Relaxed structures: Fm-3m Au(111) on Pnma Tl2BeF4(100)

8 cells of Au(111) on 1 of Tl2BeF4(100), with [10-1] along [010]; the film is strained by +1.1% and −1.4% in the plane and +0.2% along its normal. The learned potential PET-MAD placed the film on the substrate, for up to three pairs of terminations. DFT then relaxed up to 6 Å on each side of the interface, with the rest of the substrate held and the rest of the film rigid, and the same atoms of each slab alone.

The interface (Au40Be10F40Tl20), relaxed in r2SCAN+rVV10:
110
Lattice="5.7316 0 0 0 10.1866 0 0 0 44.8" pbc="T T F"
Tl 4.237 3.011 6.748
F 4.297 6.344 7.342
F 2.814 1.421 8.103
F 0.285 1.886 8.091
Tl 4.283 8.884 8.125
F 1.147 9.668 8.303
Be 1.417 0.964 8.666
Be 4.277 5.874 8.779
F 4.255 4.3 8.879
F 3.03 6.42 9.542
Tl 1.407 4.274 9.641
F 5.532 6.395 9.556
F 1.444 1.12 10.218
Tl 4.3 1.88 10.567
Tl 1.422 8.328 10.705
F 4.301 9.255 11.054
Tl 4.292 6.07 12.102
F 0.168 3.583 12.181
F 2.7 3.581 12.184
F 1.431 5.744 12.273
Be 4.299 9.357 12.599
Be 1.433 4.264 12.769
F 4.299 0.654 13.1
F 3.027 8.681 13.182
F 5.571 8.681 13.182
Tl 1.433 0.926 13.329
F 1.433 4.175 14.313
Tl 4.299 3.152 14.483
Tl 1.433 7.035 14.684
F 4.299 6.012 14.855
Tl 4.299 9.261 15.839
F 0.161 1.505 15.986
F 2.705 1.505 15.986
F 1.433 9.533 16.067
Be 4.299 5.923 16.398
Be 1.433 0.83 16.568
F 4.299 4.439 16.899
F 3.027 6.598 16.981
F 5.571 6.598 16.981
Tl 1.433 4.167 17.128
F 1.433 0.918 18.112
Tl 4.299 1.942 18.282
Tl 1.433 8.245 18.483
F 4.299 9.268 18.654
Tl 4.299 6.019 19.638
F 0.161 3.588 19.785
F 2.705 3.588 19.785
F 1.433 5.747 19.866
Be 4.299 9.357 20.197
Be 1.432 4.26 20.366
F 4.3 0.649 20.713
F 3.035 8.675 20.789
F 5.566 8.671 20.779
Tl 1.415 1.028 20.889
F 1.443 4.198 21.903
Tl 4.264 3.353 22.295
Tl 1.446 6.944 22.309
F 4.266 6.23 22.664
Tl 4.278 9.531 23.293
F 0.181 1.557 23.491
F 2.711 1.562 23.504
F 1.466 9.577 23.632
Be 1.442 0.91 24.094
Be 4.239 6.077 24.215
F 3.733 4.665 24.6
F 5.708 6.266 24.744
F 3.299 7.177 24.808
Tl 1.35 3.859 25.15
F 1.433 0.967 25.62
Tl 1.254 8.215 25.741
Au 1.288 1.458 28.14
Au 4.155 1.456 28.11
Au 2.732 3.975 28.052
Au 5.579 3.978 28.061
Au 4.155 6.504 28.121
Au 1.294 6.457 28.171
Au 2.754 9.08 28.189
Au 5.554 9.093 28.188
Au 2.723 2.302 30.506
Au 5.592 2.301 30.506
Au 1.29 4.816 30.524
Au 4.156 4.823 30.509
Au 2.724 7.369 30.533
Au 5.587 7.37 30.528
Au 1.291 9.936 30.524
Au 4.157 9.949 30.548
Au 2.724 0.603 32.877
Au 5.589 0.603 32.877
Au 1.291 3.15 32.877
Au 4.156 3.15 32.877
Au 2.724 5.696 32.877
Au 5.589 5.696 32.877
Au 1.291 8.243 32.877
Au 4.156 8.243 32.877
Au 1.292 1.456 35.253
Au 4.158 1.456 35.253
Au 2.725 4.003 35.253
Au 5.591 4.003 35.253
Au 1.292 6.549 35.253
Au 4.158 6.549 35.253
Au 2.725 9.096 35.253
Au 5.591 9.096 35.253
Au 2.727 2.314 37.687
Au 5.593 2.314 37.687
Au 1.294 4.861 37.687
Au 4.16 4.861 37.687
Au 2.727 7.407 37.687
Au 5.593 7.407 37.687
Au 1.294 9.954 37.687
Au 4.16 9.954 37.687

The strained slab of Fm-3m Au(111) alone (Au40), relaxed in r2SCAN+rVV10:
40
Lattice="5.7316 0 0 0 10.1866 0 0 0 23.04" pbc="T T F"
Au 1.279 1.498 6.79
Au 4.145 1.498 6.79
Au 2.712 4.044 6.79
Au 5.578 4.044 6.79
Au 1.279 6.591 6.79
Au 4.145 6.591 6.79
Au 2.712 9.138 6.79
Au 5.578 9.138 6.79
Au 2.711 2.362 9.175
Au 5.577 2.362 9.175
Au 1.278 4.908 9.175
Au 4.144 4.908 9.175
Au 2.711 7.455 9.175
Au 5.577 7.455 9.175
Au 1.278 10.002 9.175
Au 4.144 10.002 9.175
Au 2.711 0.674 11.526
Au 5.577 0.674 11.526
Au 1.278 3.221 11.526
Au 4.144 3.221 11.526
Au 2.711 5.768 11.526
Au 5.577 5.768 11.526
Au 1.278 8.314 11.526
Au 4.144 8.314 11.526
Au 1.279 1.528 13.902
Au 4.145 1.528 13.902
Au 2.712 4.074 13.902
Au 5.578 4.074 13.902
Au 1.279 6.621 13.902
Au 4.145 6.621 13.902
Au 2.712 9.168 13.902
Au 5.578 9.168 13.902
Au 2.715 2.386 16.336
Au 5.58 2.386 16.336
Au 1.282 4.932 16.336
Au 4.147 4.932 16.336
Au 2.715 7.479 16.336
Au 5.58 7.479 16.336
Au 1.282 10.025 16.336
Au 4.147 10.025 16.336
